Relaxed structures: P63/mmc CuScO2(10-10) on P4/nmm BaHCl(101)

3 cells of CuScO2(10-10) on 3 of BaHCl(101), with [1-210] along [1-1-1]; the film is strained by +2.6% and −2.0% in the plane and −0.4% along its normal. The learned potential PET-MAD placed the film on the substrate, for up to three pairs of terminations. DFT then relaxed up to 6 Å on each side of the interface, with the rest of the substrate held and the rest of the film rigid, and the same atoms of each slab alone.

The interface (30 Ba, 30 Cl, 42 Cu, 30 H, 84 O and 42 Sc atoms), relaxed in r2SCAN+rVV10:
258
Lattice="4.369 8.4113 0 -8.7381 8.4113 0 0 0 50.4" pbc="T T F"
Cl -2.177 3.293 6.58
Cl -6.546 11.704 6.58
Cl -2.177 11.704 6.58
H -6.551 6.681 6.998
H -2.182 6.681 6.998
H 2.188 6.681 6.998
Ba -4.363 5.269 7.71
Ba 0.006 5.269 7.71
Ba -4.363 13.68 7.71
Ba -6.551 9.046 8.171
Ba -2.182 9.045 8.171
Ba 2.187 9.046 8.171
H -4.368 7.768 8.804
H 0.001 7.768 8.804
H -4.368 16.179 8.804
Cl 0.001 2.578 9.544
Cl -4.368 10.99 9.544
Cl 0.001 10.99 9.544
Cl -2.183 5.636 10.166
Cl 2.186 5.636 10.166
Cl -2.183 14.048 10.166
H -6.554 8.865 10.782
H -2.185 8.865 10.782
H 2.184 8.865 10.782
Ba -4.367 7.594 11.54
Ba 0.002 7.594 11.54
Ba -4.367 16.005 11.54
Ba -2.184 2.882 11.868
Ba -6.554 11.294 11.868
Ba -2.185 11.294 11.868
H 0 1.603 12.646
H -4.369 10.014 12.646
H 0 10.014 12.646
Cl -4.369 4.868 13.218
Cl 0 4.868 13.218
Cl -4.369 13.279 13.218
Cl -6.554 7.884 13.941
Cl -2.184 7.885 13.941
Cl 2.184 7.885 13.941
H -2.184 2.738 14.513
H -6.554 11.149 14.513
H -2.185 11.149 14.513
Ba 0 1.459 15.29
Ba -4.369 9.87 15.29
Ba 0 9.87 15.29
Ba -2.184 5.152 15.602
Ba 2.184 5.152 15.602
Ba -2.184 13.563 15.602
H 0 3.873 16.38
H -4.369 12.284 16.38
H 0 12.284 16.38
Cl -4.369 7.137 16.951
Cl 0 7.137 16.951
Cl -4.369 15.549 16.951
Cl -6.554 10.154 17.674
Cl -2.185 10.154 17.674
Cl 2.184 10.154 17.674
H -2.184 5.007 18.246
H 2.185 5.007 18.246
H -2.184 13.419 18.246
Ba 0 3.728 19.024
Ba -4.369 12.139 19.024
Ba 0 12.139 19.024
Ba 2.178 7.414 19.342
Ba -6.583 7.393 19.395
Ba -2.19 7.375 19.374
H 0.045 6.187 20.103
H -4.406 6.157 20.156
H -4.42 14.554 20.189
Cl 0.006 9.384 20.555
Cl 0.018 0.987 20.782
Cl -4.442 9.302 20.933
Cl -1.985 4.149 21.293
Cl -6.536 12.376 21.254
Cl -2.331 12.516 21.297
H -2.237 7.324 22.106
H 2.266 7.23 22.208
H -6.771 7.292 22.186
Ba -0.059 6.098 22.843
Ba -4.464 14.167 22.76
Ba -4.43 6.279 22.894
Ba 2.139 9.802 23.02
Ba -2.025 9.753 23.067
Ba -6.669 9.827 23.223
Cl 0.074 11.806 23.391
H 0.043 8.503 23.493
Cl -4.204 11.395 24.3
Cl 1.75 4.286 24.466
H -0.088 1.067 24.631
H -5.768 7.868 24.653
O -3.113 8.396 25.451
O -1.32 3.651 25.588
O -4.479 5.548 25.576
O 0.045 6.551 25.632
O 1.694 9.294 25.589
Cu -2.886 4.602 25.717
Cu -1.535 7.482 25.713
O -1.533 11 25.775
Cu 0.073 10.13 25.859
Sc -1.031 1.785 26.401
Sc -4.725 7.42 26.371
Sc 0.199 4.679 26.459
Sc 1.607 7.507 26.539
Sc -3.228 10.205 26.482
Sc -1.567 12.875 26.523
O -6.403 6.438 27.319
O -4.963 9.321 27.349
O 0.601 2.749 27.362
O 2.016 5.574 27.36
O 3.478 8.248 27.361
O -3.453 12.171 27.354
Cu -6.542 10.256 27.476
Cu -5.072 13.106 27.477
Cu -3.671 15.711 27.454
O -1.985 2.255 28.27
O -0.595 5.114 28.325
Cu -2.209 6.028 28.268
O -3.819 6.945 28.262
Cu -0.75 8.852 28.296
O -2.373 9.741 28.313
Cu 0.77 11.572 28.279
O 0.852 7.927 28.351
O -0.831 12.508 28.354
Sc -0.36 3.199 29.194
Sc -5.482 6.041 29.189
Sc 1.128 5.981 29.214
Sc -4.035 8.818 29.196
Sc 2.605 8.799 29.203
Sc -2.602 11.647 29.215
O -0.141 1.318 30.136
O 1.302 4.112 30.133
O 2.765 6.916 30.14
O -5.682 7.904 30.128
Cu -7.28 8.817 30.122
O -4.231 10.713 30.134
Cu -5.832 11.619 30.11
O -2.76 13.525 30.129
Cu -4.367 14.424 30.087
O -1.305 3.697 31.031
Cu -2.913 4.62 31.03
O -4.529 5.526 31.031
O 0.152 6.501 31.031
Cu -1.456 7.424 31.03
O -3.073 8.33 31.031
O 1.608 9.305 31.031
Cu 0 10.227 31.03
O -1.617 11.134 31.031
Sc -1.095 1.807 31.958
Sc 0.361 4.611 31.958
Sc -4.735 7.415 31.96
Sc 1.817 7.415 31.958
Sc -3.279 10.219 31.96
Sc -1.822 13.022 31.96
O 0.567 2.722 32.887
O 2.024 5.525 32.887
O -6.401 6.501 32.887
O 3.48 8.329 32.887
O -4.945 9.305 32.887
Cu -6.553 10.228 32.888
O -3.488 12.109 32.887
Cu -5.096 13.032 32.888
Cu -3.64 15.836 32.888
O -2.033 2.295 33.803
O -0.576 5.099 33.803
Cu -2.184 6.022 33.802
O -3.801 6.928 33.803
O 0.88 7.903 33.803
Cu -0.728 8.825 33.802
O -2.345 9.732 33.803
Cu 0.728 11.629 33.802
O -0.888 12.536 33.803
Sc -0.367 3.209 34.73
Sc -5.463 6.013 34.732
Sc 1.089 6.013 34.73
Sc -4.007 8.817 34.732
Sc 2.546 8.817 34.73
Sc -2.55 11.62 34.732
O -0.161 1.32 35.659
O 1.295 4.123 35.659
O 2.752 6.927 35.659
O -5.673 7.903 35.659
Cu -7.281 8.826 35.66
O -4.217 10.707 35.659
Cu -5.825 11.63 35.66
O -2.76 13.511 35.659
Cu -4.368 14.434 35.66
O -1.305 3.697 36.575
Cu -2.913 4.62 36.574
O -4.529 5.526 36.575
O 0.152 6.501 36.575
Cu -1.456 7.424 36.574
O -3.073 8.33 36.575
O 1.608 9.305 36.575
Cu 0 10.227 36.574
O -1.617 11.134 36.575
Sc -1.095 1.807 37.502
Sc 0.361 4.611 37.502
Sc -4.735 7.415 37.504
Sc 1.817 7.415 37.502
Sc -3.279 10.219 37.504
Sc -1.822 13.022 37.504
O 0.567 2.722 38.43
O 2.024 5.525 38.43
O -6.401 6.501 38.431
O 3.48 8.329 38.43
O -4.945 9.305 38.431
Cu -6.553 10.228 38.432
O -3.488 12.109 38.431
Cu -5.096 13.032 38.432
Cu -3.64 15.836 38.432
O -2.045 2.303 39.318
O -0.588 5.106 39.318
Cu -2.187 6.015 39.345
O -3.788 6.921 39.318
O 0.868 7.91 39.318
Cu -0.73 8.819 39.345
O -2.331 9.725 39.318
Cu 0.726 11.623 39.345
O -0.875 12.528 39.318
Sc -0.422 3.237 40.253
Sc -5.408 5.985 40.255
Sc 1.035 6.041 40.253
Sc -3.951 8.788 40.255
Sc 2.491 8.845 40.253
Sc -2.495 11.592 40.255
O -0.165 1.32 41.119
O 1.291 4.124 41.119
O 2.748 6.928 41.119
O -5.668 7.901 41.121
Cu -7.284 8.819 41.121
O -4.211 10.705 41.121
Cu -5.827 11.623 41.121
O -2.755 13.509 41.121
Cu -4.371 14.426 41.121
Cu -2.914 4.615 41.981
Cu -1.457 7.419 41.981
Cu -0.001 10.223 41.981
O -1.302 3.7 42.131
O -4.528 5.526 42.132
O 0.154 6.504 42.131
O -3.071 8.33 42.132
O 1.61 9.308 42.131
O -1.615 11.134 42.132
Sc -0.908 1.702 42.972
Sc 0.548 4.506 42.972
Sc 2.005 7.31 42.972
Sc -4.922 7.518 42.973
Sc -3.465 10.322 42.973
Sc -2.009 13.125 42.973
O 0.591 2.704 43.825
O 2.047 5.508 43.825
O -6.422 6.517 43.827
O 3.504 8.312 43.825
O -4.966 9.321 43.827
Cu -6.554 10.222 43.764
O -3.51 12.125 43.827
Cu -5.098 13.026 43.764
Cu -3.641 15.83 43.764

The strained slab of P63/mmc CuScO2(10-10) alone (42 Cu, 84 O and 42 Sc atoms), relaxed in r2SCAN+rVV10:
168
Lattice="4.369 8.4113 0 -8.7381 8.4113 0 0 0 32" pbc="T T F"
O -1.324 3.714 6.905
O -4.503 5.502 6.905
O 0.133 6.517 6.904
O -3.046 8.305 6.906
O 1.589 9.321 6.904
O -1.59 11.109 6.905
Cu -2.914 4.608 6.99
Cu -1.457 7.411 6.988
Cu -0.001 10.215 6.988
Sc -1.284 1.913 7.758
Sc 0.172 4.716 7.758
Sc -4.543 7.303 7.758
Sc 1.628 7.52 7.758
Sc -3.086 10.106 7.758
Sc -1.63 12.911 7.758
O 0.573 2.716 8.596
O 2.029 5.52 8.596
O -6.401 6.499 8.596
O 3.485 8.324 8.596
O -4.943 9.303 8.596
O -3.487 12.106 8.596
Cu -6.554 10.216 8.739
Cu -5.098 13.019 8.741
Cu -3.643 15.822 8.74
O -2.029 2.296 9.612
O -0.573 5.099 9.612
Cu -2.188 6.006 9.603
O -3.798 6.919 9.613
O 0.883 7.903 9.612
Cu -0.73 8.812 9.604
O -2.341 9.723 9.613
Cu 0.729 11.619 9.604
O -0.885 12.528 9.613
Sc -0.306 3.176 10.473
Sc -5.522 6.039 10.473
Sc 1.15 5.98 10.473
Sc -4.065 8.842 10.474
Sc 2.606 8.784 10.473
Sc -2.609 11.646 10.473
O -0.141 1.308 11.408
O 1.316 4.112 11.407
O 2.772 6.916 11.407
O -5.686 7.906 11.409
Cu -7.282 8.812 11.383
O -4.229 10.71 11.409
Cu -5.826 11.617 11.382
O -2.773 13.514 11.409
Cu -4.37 14.42 11.381
O -1.301 3.692 12.301
Cu -2.909 4.615 12.3
O -4.526 5.521 12.301
O 0.155 6.496 12.301
Cu -1.453 7.419 12.3
O -3.07 8.325 12.301
O 1.611 9.3 12.301
Cu 0.003 10.222 12.3
O -1.613 11.129 12.301
Sc -1.092 1.802 13.229
Sc 0.364 4.606 13.229
Sc -4.732 7.41 13.23
Sc 1.821 7.41 13.229
Sc -3.275 10.214 13.23
Sc -1.819 13.018 13.23
O 0.57 2.717 14.157
O 2.027 5.521 14.157
O -6.398 6.496 14.157
O 3.483 8.324 14.157
O -4.941 9.3 14.157
Cu -6.55 10.223 14.158
O -3.485 12.104 14.157
Cu -5.093 13.027 14.158
Cu -3.637 15.831 14.158
O -2.03 2.29 15.073
O -0.573 5.094 15.073
Cu -2.181 6.017 15.072
O -3.798 6.923 15.073
O 0.883 7.898 15.073
Cu -0.725 8.821 15.072
O -2.341 9.727 15.073
Cu 0.731 11.624 15.072
O -0.885 12.531 15.073
Sc -0.364 3.204 16
Sc -5.46 6.008 16.002
Sc 1.093 6.008 16
Sc -4.004 8.812 16.002
Sc 2.549 8.812 16
Sc -2.547 11.616 16.002
O -0.158 1.315 16.929
O 1.299 4.119 16.929
O 2.755 6.922 16.929
O -5.67 7.898 16.929
Cu -7.278 8.821 16.93
O -4.213 10.702 16.929
Cu -5.821 11.625 16.93
O -2.757 13.506 16.929
Cu -4.365 14.429 16.93
O -1.301 3.692 17.845
Cu -2.909 4.615 17.844
O -4.526 5.521 17.845
O 0.155 6.496 17.845
Cu -1.453 7.419 17.844
O -3.07 8.325 17.845
O 1.611 9.3 17.845
Cu 0.003 10.222 17.844
O -1.613 11.129 17.845
Sc -1.092 1.802 18.772
Sc 0.364 4.606 18.772
Sc -4.732 7.41 18.773
Sc 1.821 7.41 18.772
Sc -3.275 10.214 18.773
Sc -1.819 13.018 18.773
O 0.57 2.717 19.7
O 2.027 5.521 19.7
O -6.398 6.496 19.701
O 3.483 8.324 19.7
O -4.941 9.3 19.701
Cu -6.55 10.223 19.702
O -3.485 12.104 19.701
Cu -5.093 13.027 19.702
Cu -3.637 15.831 19.702
O -2.042 2.298 20.588
O -0.585 5.101 20.588
Cu -2.183 6.01 20.615
O -3.785 6.916 20.588
O 0.871 7.905 20.588
Cu -0.727 8.814 20.615
O -2.328 9.72 20.588
Cu 0.729 11.618 20.615
O -0.872 12.523 20.588
Sc -0.418 3.232 21.523
Sc -5.405 5.98 21.525
Sc 1.038 6.036 21.523
Sc -3.948 8.784 21.525
Sc 2.494 8.84 21.523
Sc -2.492 11.587 21.525
O -0.162 1.315 22.389
O 1.294 4.119 22.389
O 2.751 6.923 22.389
O -5.665 7.896 22.391
Cu -7.28 8.814 22.392
O -4.208 10.7 22.391
Cu -5.824 11.618 22.392
O -2.752 13.504 22.391
Cu -4.368 14.421 22.392
Cu -2.91 4.611 23.251
Cu -1.454 7.414 23.251
Cu 0.002 10.218 23.251
O -1.299 3.695 23.401
O -4.525 5.521 23.402
O 0.157 6.499 23.401
O -3.068 8.325 23.402
O 1.613 9.303 23.401
O -1.612 11.129 23.402
Sc -0.905 1.698 24.242
Sc 0.552 4.501 24.242
Sc 2.008 7.305 24.242
Sc -4.918 7.513 24.243
Sc -3.462 10.317 24.243
Sc -2.006 13.12 24.243
Cu -6.551 10.217 25.034
Cu -5.095 13.021 25.034
Cu -3.638 15.825 25.034
O 0.594 2.699 25.095
O 2.051 5.503 25.095
O -6.419 6.512 25.097
O 3.507 8.307 25.095
O -4.963 9.316 25.097
O -3.507 12.12 25.097
